Relaxed structures from a DFT study of the N vacancy at the threading screw (c-type) dislocation in GaN (P63mc)

They can include metastable forms and reference structures, such as a clean host or a free molecule. Learned potentials proposed many of the starting structures, and made any amorphous part.

The defect in the dipole's cell (Ga336N335, charge -2, net moment 1 μB), relaxed in r2SCAN:
671
Lattice="17.5781 -19.2567 2.5678 20.6375 19.2567 -2.5087 0 0 10.3674" pbc="T T T"
N 15.377 13.314 -1.37
N 16.961 10.542 -1.328
N 23.312 10.559 -1.316
N 24.898 13.323 -1.302
N 20.137 10.551 -1.243
N 18.55 13.312 -1.181
N 21.726 13.319 -1.163
N 23.302 16.087 -0.994
Ga 13.747 8.715 -0.902
Ga 26.521 8.713 -0.921
N 20.132 16.078 -0.946
Ga 15.344 11.468 -0.783
Ga 24.93 5.972 -0.701
Ga 16.94 8.71 -0.676
Ga 23.333 8.716 -0.682
Ga 24.928 11.464 -0.747
Ga 15.342 5.959 -0.65
Ga 20.139 8.713 -0.6
Ga 18.538 11.46 -0.612
Ga 21.735 11.463 -0.602
Ga 16.938 14.212 -0.557
Ga 18.541 5.965 -0.507
Ga 21.738 5.968 -0.521
Ga 20.132 14.208 -0.458
Ga 23.326 14.214 -0.515
Ga 23.333 3.23 -0.351
N 4.262 3.242 -0.254
Ga 16.948 3.218 -0.322
Ga 20.141 3.223 -0.278
Ga 18.532 16.956 -0.237
Ga 21.714 16.96 -0.227
N 32.895 3.203 -0.051
Ga 12.194 0.465 0.023
Ga 15.376 0.471 -0.004
Ga 18.556 0.473 0.009
Ga 21.727 0.483 0.018
Ga 24.879 0.509 -0.001
N 7.501 3.234 0.06
N 9.266 0.389 0.233
Ga 2.646 2.286 0.226
Ga 23.376 -2.253 0.411
Ga 5.836 2.286 0.351
Ga 34.499 2.263 0.36
N 29.812 3.29 0.383
N 31.25 5.995 0.406
Ga 13.819 -2.284 0.479
N 9.053 5.957 0.511
N 28.269 -3.115 0.556
Ga 31.292 2.23 0.577
Ga 26.585 -2.157 0.669
N 10.618 8.714 0.713
N 29.652 8.728 0.691
N 29.787 -5.926 0.844
Ga 24.981 -4.988 0.815
N 8.949 -3.15 0.767
N 10.738 3.222 0.814
Ga 32.861 5.003 0.781
N 7.43 -5.93 0.903
Ga 12.239 -5.028 0.897
Ga 10.632 -2.247 0.932
Ga 9.053 2.388 0.875
Ga 7.396 5.036 0.877
N 28.061 5.943 0.857
N 12.218 5.955 0.983
N 26.485 8.725 1.034
Ga 10.646 -7.78 1.116
Ga 26.568 -7.757 1.106
N 13.789 8.709 1.054
Ga 28.151 -4.947 1.235
N 31.4 -3.139 1.19
Ga 29.708 4.954 1.201
Ga 8.985 7.788 1.162
N 15.39 11.447 1.171
N 24.9 11.491 1.208
Ga 9.061 -4.993 1.349
N 5.819 -3.169 1.308
N 26.383 3.186 1.315
N 15.365 5.929 1.307
N 24.892 5.968 1.253
N 16.961 8.693 1.279
N 23.309 8.723 1.272
N 18.553 11.466 1.342
N 13.791 3.145 1.445
Ga 10.582 5.032 1.399
N 18.544 5.937 1.448
N 21.722 5.945 1.433
N 20.136 8.707 1.354
N 21.725 11.479 1.352
N 16.976 14.228 1.397
N 23.312 14.248 1.44
Ga 7.476 -7.783 1.473
Ga 29.736 -7.762 1.472
N 34.541 -3.174 1.534
Ga 28.113 7.761 1.488
N 20.141 14.234 1.496
Ga 29.789 -2.124 1.634
N 16.955 3.172 1.635
N 23.279 3.169 1.601
Ga 12.161 7.798 1.55
Ga 31.327 -5.004 1.716
N 7.167 -0.375 1.659
N 20.125 3.18 1.677
Ga 26.524 10.546 1.691
Ga 13.751 10.551 1.665
N 18.553 16.992 1.718
N 21.72 16.998 1.728
Ga 5.878 -5.04 1.773
N 1.049 -0.415 1.849
N 4.178 -0.395 1.802
Ga 26.527 4.981 1.767
Ga 15.344 7.792 1.849
Ga 24.932 7.795 1.821
Ga 7.399 -2.258 1.883
N 32.987 -0.38 1.863
N 36.118 -0.417 1.916
Ga 13.748 5.036 1.877
Ga 16.948 10.533 1.902
Ga 23.335 10.551 1.915
Ga 15.365 13.265 1.862
Ga 24.931 13.306 1.926
N 12.242 0.297 1.979
N 15.395 0.4 1.951
N 18.553 0.42 1.964
N 21.702 0.418 1.974
N 24.827 0.366 1.956
Ga 18.544 7.793 1.999
Ga 21.742 7.796 1.99
Ga 20.141 10.544 1.987
Ga 18.542 13.29 2.048
Ga 28.207 0.917 2.123
Ga 12.225 2.225 2.06
Ga 16.947 5.047 2.102
Ga 23.348 5.04 2.054
Ga 21.735 13.297 2.066
N 18.635 -16.022 2.241
Ga 4.255 -2.285 2.183
Ga 32.93 -2.279 2.172
N 29.831 -0.242 2.192
N 2.636 2.35 2.183
Ga 24.945 2.294 2.219
Ga 20.146 5.049 2.157
Ga 23.326 16.05 2.233
N 15.442 -16.027 2.282
N 16.998 -2.337 2.281
N 20.178 -2.333 2.271
Ga 8.806 0.343 2.307
Ga 15.372 2.293 2.323
N 34.482 2.344 2.323
N 5.814 2.379 2.301
Ga 20.13 16.04 2.283
N 13.826 -2.359 2.432
N 23.364 -2.347 2.37
Ga 18.55 2.303 2.399
Ga 21.732 2.304 2.391
N 17.014 -13.288 2.486
N 20.221 -13.284 2.506
N 18.599 -5.076 2.489
N 13.805 -13.29 2.616
N 18.61 -10.55 2.6
N 17.006 -7.815 2.624
N 20.205 -7.813 2.622
N 15.41 -5.08 2.579
N 21.79 -5.077 2.551
N 26.572 -2.417 2.649
Ga 2.616 0.46 2.585
Ga 5.724 0.472 2.582
N 31.274 2.411 2.578
N 23.43 -13.286 2.695
N 15.406 -10.553 2.664
N 21.814 -10.55 2.689
Ga 16.985 -0.453 2.704
Ga 20.142 -0.449 2.71
Ga 23.285 -0.444 2.746
Ga 34.539 0.448 2.681
Ga 31.491 0.54 2.708
Ga 37.684 0.453 2.661
N 32.859 5.086 2.742
Ga 17.038 -16.975 2.79
N 13.811 -7.814 2.778
N 23.402 -7.813 2.771
N 12.226 -5.092 2.849
N 24.98 -5.085 2.768
Ga 13.835 -0.458 2.754
N 8.967 2.27 2.83
N 7.426 5.063 2.831
N 12.207 -10.528 2.874
N 25.015 -10.548 2.929
N 10.675 -2.421 2.893
Ga 26.384 -0.504 2.856
Ga 18.612 -14.222 3.049
Ga 18.596 -3.206 2.984
Ga 21.77 -3.202 3.033
Ga 4.211 3.213 2.973
Ga 15.421 -14.229 3.098
Ga 21.798 -14.219 3.146
N 10.605 -7.774 3.074
N 26.595 -7.798 3.062
Ga 15.432 -3.212 3.066
Ga 10.714 -0.536 3.107
N 9.031 7.773 3.121
Ga 17.014 -11.475 3.223
Ga 20.2 -11.468 3.238
Ga 17.016 -5.966 3.202
Ga 20.192 -5.959 3.192
N 28.182 -5.064 3.189
Ga 24.944 -3.207 3.231
Ga 32.884 3.21 3.176
N 29.626 4.984 3.176
Ga 15.424 -8.726 3.328
Ga 18.606 -8.717 3.255
Ga 21.788 -8.712 3.333
Ga 23.368 -5.957 3.334
N 9.007 -4.994 3.31
Ga 7.382 3.182 3.273
Ga 13.822 -11.479 3.354
Ga 23.384 -11.465 3.41
N 7.43 -7.758 3.431
N 29.781 -7.787 3.429
Ga 13.846 -5.979 3.373
Ga 12.295 -3.245 3.358
N 10.627 4.978 3.361
N 28.066 7.771 3.448
Ga 12.235 -8.711 3.545
N 29.886 -2.54 3.54
N 12.202 7.762 3.509
Ga 10.65 -11.476 3.63
Ga 24.97 -8.707 3.556
Ga 26.543 -5.948 3.64
Ga 31.269 5.91 3.617
N 13.785 10.54 3.622
N 26.488 10.549 3.647
Ga 10.649 -5.944 3.71
N 31.415 -5.088 3.664
N 5.845 -4.984 3.732
Ga 29.591 3.113 3.68
N 26.47 4.978 3.731
Ga 8.98 5.934 3.735
Ga 28.141 -3.225 3.764
N 7.43 -2.174 3.842
N 28.015 2.015 3.767
N 13.792 4.993 3.835
N 15.372 7.772 3.806
N 24.899 7.778 3.778
N 15.371 13.313 3.816
Ga 9.057 -8.713 3.87
Ga 28.146 -8.701 3.891
N 21.725 7.787 3.944
Ga 10.572 8.712 3.94
Ga 29.694 8.694 3.914
N 16.961 10.542 3.856
N 20.138 10.55 3.941
N 23.314 10.551 3.869
N 24.898 13.319 3.882
Ga 9.077 -3.173 3.973
N 12.239 2.181 4.005
Ga 10.566 3.145 4.007
N 23.305 5.02 4.012
N 18.549 7.783 3.952
N 18.546 13.314 4.003
N 21.724 13.318 4.021
Ga 7.476 -5.943 4.13
Ga 29.736 -5.947 4.064
N 32.975 -2.262 4.125
N 4.26 -2.236 4.139
N 16.961 5.017 4.057
N 20.135 5.026 4.112
Ga 28.106 5.922 4.077
Ga 29.803 -0.713 4.161
N 24.859 2.224 4.194
Ga 12.154 5.942 4.21
N 20.122 16.08 4.238
N 23.299 16.086 4.19
N 15.375 2.251 4.277
N 21.715 2.266 4.347
Ga 13.748 8.712 4.282
Ga 26.527 8.699 4.261
Ga 31.374 -3.302 4.436
N 18.547 2.266 4.354
Ga 26.546 3.136 4.439
Ga 15.343 11.466 4.402
Ga 24.93 11.459 4.436
Ga 5.898 -3.184 4.533
N 2.658 0.501 4.538
N 5.856 0.536 4.514
Ga 24.944 5.94 4.47
Ga 15.343 5.958 4.534
Ga 16.942 8.709 4.509
Ga 23.34 8.705 4.5
N 34.525 0.485 4.637
N 37.694 0.492 4.615
Ga 20.142 8.711 4.583
Ga 18.538 11.46 4.571
Ga 21.736 11.46 4.582
Ga 16.933 14.215 4.625
N 17.031 -16.918 4.748
N 13.768 -0.508 4.71
N 16.96 -0.491 4.659
N 20.131 -0.489 4.664
N 23.276 -0.499 4.702
N 31.358 0.456 4.684
Ga 13.74 3.207 4.668
Ga 18.544 5.964 4.676
Ga 21.746 5.962 4.658
Ga 20.13 14.209 4.726
Ga 23.325 14.212 4.669
Ga 34.517 -3.22 4.757
N 26.337 -0.568 4.823
Ga 23.343 3.218 4.814
N 18.581 -3.232 4.939
Ga 7.51 -0.407 4.898
N 4.26 3.243 4.931
Ga 16.949 3.218 4.862
Ga 20.144 3.223 4.905
Ga 18.518 16.956 4.948
N 18.614 -14.174 5.004
N 15.382 -3.234 5.022
N 21.777 -3.235 4.99
Ga 4.266 -0.453 5.036
Ga 27.993 0.357 4.993
Ga 21.709 16.96 4.957
N 15.417 -14.176 5.055
N 21.808 -14.166 5.1
N 20.198 -5.97 5.147
Ga 1.069 -0.464 5.08
Ga 32.918 -0.486 5.111
Ga 36.103 -0.473 5.148
N 10.465 -0.406 5.087
N 32.835 3.226 5.136
N 17.009 -11.441 5.177
N 20.21 -11.439 5.192
N 18.605 -8.706 5.208
N 16.996 -5.97 5.156
N 24.975 -3.251 5.193
Ga 12.194 0.465 5.208
Ga 15.375 0.471 5.181
Ga 18.552 0.473 5.195
Ga 21.715 0.481 5.207
Ga 24.846 0.498 5.208
N 7.501 3.235 5.244
N 13.807 -11.44 5.31
N 15.402 -8.706 5.282
N 21.808 -8.709 5.287
N 13.79 -5.966 5.33
N 23.4 -5.976 5.292
N 12.162 -3.209 5.322
N 23.412 -11.447 5.364
N 9.265 0.39 5.418
Ga 2.642 2.288 5.41
Ga 15.433 -16.055 5.513
Ga 18.614 -16.049 5.471
N 12.196 -8.706 5.502
N 25.012 -8.715 5.514
Ga 16.995 -2.284 5.511
Ga 20.177 -2.28 5.501
Ga 5.835 2.287 5.535
Ga 34.465 2.271 5.54
N 10.603 -11.473 5.588
N 26.607 -5.956 5.602
Ga 23.357 -2.271 5.593
N 31.234 5.969 5.576
Ga 17.014 -13.303 5.716
Ga 20.197 -13.296 5.736
N 10.587 -5.941 5.67
Ga 18.599 -5.037 5.72
N 28.214 -3.17 5.731
Ga 13.817 -2.285 5.664
Ga 31.247 2.253 5.749
N 29.563 3.212 5.701
N 9.053 5.96 5.695
Ga 13.827 -13.304 5.841
Ga 18.604 -10.547 5.831
N 9.016 -8.709 5.827
Ga 15.417 -5.042 5.81
Ga 21.783 -5.032 5.781
Ga 23.38 -13.298 5.921
Ga 15.418 -10.552 5.894
Ga 21.791 -10.543 5.919
N 28.194 -8.718 5.85
Ga 17.011 -7.795 5.855
Ga 20.197 -7.79 5.853
Ga 26.513 -2.264 5.875
N 10.619 8.718 5.897
N 29.649 8.725 5.872
Ga 13.825 -7.8 6.009
Ga 23.381 -7.788 6.003
N 29.781 -5.941 6.024
Ga 24.959 -5.026 6.006
N 8.947 -3.151 5.952
N 10.739 3.223 5.998
Ga 32.864 5.016 5.98
N 28.043 5.965 6.03
Ga 12.227 -10.561 6.1
N 7.429 -5.934 6.087
Ga 12.236 -5.031 6.081
Ga 10.631 -2.249 6.117
Ga 9.053 2.389 6.059
Ga 7.397 5.038 6.061
Ga 24.978 -10.547 6.158
N 12.219 5.956 6.167
N 13.789 8.711 6.238
N 26.48 8.726 6.217
Ga 10.643 -7.785 6.3
Ga 26.563 -7.772 6.291
Ga 8.986 7.791 6.347
Ga 28.139 -4.981 6.416
N 31.358 -3.149 6.374
N 26.476 3.158 6.416
Ga 29.701 5.018 6.379
N 24.893 5.947 6.424
N 15.386 11.457 6.355
N 24.898 11.49 6.391
Ga 9.059 -4.996 6.532
N 5.817 -3.171 6.492
N 15.367 5.93 6.491
N 16.96 8.696 6.463
N 20.137 8.705 6.537
N 23.312 8.715 6.454
N 18.553 11.465 6.525
N 21.726 11.475 6.535
N 13.795 3.146 6.629
Ga 10.582 5.033 6.583
N 18.546 5.937 6.631
N 21.726 5.943 6.614
N 16.979 14.227 6.579
N 23.312 14.247 6.623
Ga 7.475 -7.788 6.657
Ga 29.735 -7.771 6.655
N 34.52 -3.169 6.714
Ga 12.162 7.8 6.735
Ga 28.109 7.777 6.679
N 20.142 14.232 6.68
Ga 29.71 -2.162 6.773
N 7.166 -0.376 6.843
N 16.964 3.171 6.819
N 23.328 3.175 6.775
Ga 13.751 10.555 6.85
Ga 31.315 -5.014 6.901
N 28.226 0.372 6.944
Ga 28.126 2.328 6.935
N 20.145 3.179 6.861
Ga 26.526 5.021 6.931
Ga 26.521 10.548 6.875
N 18.56 16.989 6.9
N 21.724 16.997 6.911
Ga 5.877 -5.042 6.957
N 1.037 -0.414 7.034
N 4.173 -0.395 6.986
Ga 15.344 7.793 7.033
Ga 24.932 7.789 7.003
Ga 15.36 13.279 7.044
Ga 7.397 -2.259 7.066
N 32.893 -0.38 7.073
N 36.085 -0.416 7.103
N 15.402 0.399 7.136
N 18.572 0.42 7.15
Ga 13.749 5.037 7.061
Ga 16.946 10.537 7.086
Ga 23.336 10.547 7.097
Ga 24.931 13.306 7.109
N 12.245 0.297 7.163
N 21.754 0.422 7.162
N 24.955 0.411 7.164
Ga 12.228 2.225 7.244
Ga 23.343 5.047 7.247
Ga 18.544 7.793 7.182
Ga 21.741 7.796 7.174
Ga 20.141 10.543 7.17
Ga 18.542 13.288 7.231
Ga 21.736 13.294 7.249
N 29.505 -0.26 7.319
Ga 16.948 5.047 7.286
Ga 20.147 5.05 7.342
N 18.627 -16.021 7.426
Ga 4.253 -2.286 7.367
Ga 32.898 -2.288 7.36
N 2.632 2.349 7.366
Ga 23.328 16.049 7.416
N 15.42 -16.025 7.469
N 17.004 -2.336 7.465
N 20.193 -2.327 7.456
Ga 8.805 0.343 7.491
Ga 15.377 2.293 7.507
Ga 24.958 2.319 7.451
N 34.466 2.343 7.496
N 5.813 2.379 7.485
Ga 20.135 16.038 7.466
N 13.828 -2.359 7.615
N 23.396 -2.324 7.55
Ga 18.562 2.303 7.584
Ga 21.757 2.31 7.575
N 17.012 -13.288 7.67
N 20.22 -13.282 7.691
N 18.604 -5.072 7.674
N 21.802 -5.063 7.736
N 31.255 2.428 7.725
N 13.8 -13.288 7.799
N 15.406 -10.552 7.848
N 18.611 -10.548 7.785
N 17.008 -7.813 7.808
N 20.209 -7.807 7.807
N 15.412 -5.08 7.763
N 26.63 -2.323 7.846
Ga 2.609 0.459 7.768
Ga 5.722 0.472 7.765
Ga 37.666 0.452 7.844
N 23.43 -13.283 7.879
N 21.817 -10.543 7.874
Ga 13.839 -0.458 7.938
Ga 16.997 -0.451 7.888
Ga 20.173 -0.443 7.894
Ga 23.363 -0.425 7.929
Ga 34.491 0.447 7.864
Ga 31.347 0.55 7.858
N 32.852 5.086 7.935
Ga 17.026 -16.973 7.974
N 13.81 -7.817 7.962
N 23.41 -7.796 7.958
N 12.227 -5.093 8.033
N 25.002 -5.041 7.962
Ga 26.587 -0.394 7.983
N 8.966 2.271 8.014
N 7.426 5.064 8.015
N 12.2 -10.538 8.056
N 25.018 -10.541 8.114
N 10.676 -2.421 8.076
Ga 18.611 -14.221 8.234
N 26.601 -7.781 8.248
Ga 15.436 -3.211 8.249
Ga 18.607 -3.201 8.168
Ga 21.794 -3.185 8.217
Ga 4.209 3.213 8.156
Ga 15.418 -14.227 8.284
Ga 21.798 -14.217 8.33
N 10.605 -7.776 8.257
Ga 10.715 -0.536 8.29
N 29.636 5.106 8.317
N 9.032 7.777 8.305
Ga 17.014 -11.473 8.407
Ga 20.202 -11.464 8.423
Ga 18.61 -8.714 8.439
Ga 17.02 -5.963 8.386
Ga 20.202 -5.95 8.376
N 28.201 -5.031 8.379
Ga 24.993 -3.149 8.42
Ga 32.882 3.199 8.366
Ga 13.823 -11.477 8.54
Ga 15.425 -8.725 8.512
Ga 21.795 -8.703 8.517
Ga 23.386 -5.934 8.52
N 9.007 -4.996 8.493
Ga 12.297 -3.245 8.542
Ga 7.381 3.183 8.456
N 10.626 4.979 8.545
Ga 23.386 -11.46 8.594
N 7.429 -7.76 8.615
N 29.783 -7.778 8.614
Ga 13.847 -5.98 8.556
N 28.063 7.8 8.636
Ga 12.233 -8.715 8.728
Ga 24.976 -8.698 8.742
N 29.915 -2.405 8.739
N 12.201 7.765 8.693
Ga 10.644 -11.48 8.811
Ga 26.558 -5.927 8.827
Ga 31.28 5.956 8.823
N 13.784 10.544 8.806
N 26.486 10.561 8.831
Ga 10.65 -5.945 8.894
N 31.407 -5.056 8.851
N 5.845 -4.986 8.915
N 27.956 2.388 8.86
Ga 29.697 3.273 8.915
N 26.445 5.045 8.888
Ga 8.98 5.936 8.919
Ga 28.19 -3.191 8.956
N 7.431 -2.175 9.025
N 13.791 4.994 9.018
N 15.371 7.774 8.989
N 24.889 7.8 8.957
Ga 9.058 -8.713 9.053
Ga 28.149 -8.694 9.076
N 18.547 7.783 9.136
N 21.721 7.792 9.128
Ga 10.572 8.717 9.123
Ga 29.698 8.707 9.101
Ga 9.078 -3.174 9.156
N 12.239 2.182 9.189
Ga 10.566 3.146 9.19
N 16.959 5.018 9.24
N 23.298 5.032 9.2
Ga 7.476 -5.944 9.313
Ga 29.742 -5.939 9.255
N 32.997 -2.266 9.305
N 4.261 -2.237 9.322
N 20.131 5.028 9.295
Ga 28.101 5.953 9.268
Ga 29.668 -0.594 9.412
N 24.863 2.273 9.388
Ga 12.153 5.944 9.393
N 15.374 2.251 9.46
N 18.545 2.267 9.537
N 21.712 2.272 9.526
Ga 31.373 -3.257 9.623
Ga 5.899 -3.185 9.716
N 2.661 0.5 9.721
N 5.858 0.535 9.697
N 16.963 -0.49 9.841
N 20.138 -0.485 9.845
N 31.342 0.426 9.816
N 34.533 0.483 9.811
N 37.698 0.49 9.796
Ga 26.506 3.271 9.791
N 17.024 -16.919 9.929
Ga 34.527 -3.225 9.943
N 13.769 -0.507 9.893
N 23.295 -0.486 9.872
N 26.464 -0.401 9.924
Ga 13.739 3.208 9.851
N 18.588 -3.229 10.122
Ga 7.511 -0.407 10.081
Ga 27.999 0.861 10.128
N 15.414 -14.179 10.239
N 18.613 -14.174 10.188
N 15.385 -3.232 10.205
N 21.794 -3.223 10.173
Ga 4.267 -0.455 10.219
N 21.808 -14.165 10.284
N 17 -5.968 10.339
N 20.205 -5.965 10.33
Ga 1.071 -0.466 10.261
Ga 32.918 -0.489 10.264
Ga 36.106 -0.476 10.326
N 10.466 -0.406 10.269
N 17.01 -11.442 10.36
N 20.212 -11.436 10.376
N 18.609 -8.704 10.392
N 25.028 -3.183 10.378
N 13.809 -11.439 10.494
N 23.414 -11.443 10.548
N 15.404 -8.705 10.465
N 21.815 -8.7 10.471
N 13.793 -5.962 10.512
N 23.419 -5.952 10.475
N 12.164 -3.208 10.505
Ga 15.426 -16.06 10.694
Ga 18.61 -16.051 10.653
N 12.201 -8.696 10.683
N 25.018 -8.705 10.698
Ga 16.999 -2.283 10.693
Ga 20.185 -2.277 10.683
N 10.615 -11.442 10.765
N 26.624 -5.932 10.785
Ga 17.012 -13.304 10.9
Ga 20.197 -13.295 10.919
N 10.589 -5.937 10.853
Ga 18.604 -5.035 10.903
Ga 13.827 -13.305 11.029
Ga 18.606 -10.546 11.015
N 9.018 -8.699 11.01
N 28.196 -8.71 11.034
Ga 17.014 -7.794 11.039
Ga 20.2 -7.786 11.036
Ga 15.42 -5.04 10.993
Ga 21.791 -5.024 10.964
Ga 23.38 -13.296 11.105
Ga 15.421 -10.551 11.078
Ga 21.793 -10.538 11.102
Ga 13.829 -7.794 11.192
Ga 23.389 -7.774 11.185
Ga 12.236 -10.546 11.286
Ga 24.98 -10.54 11.341
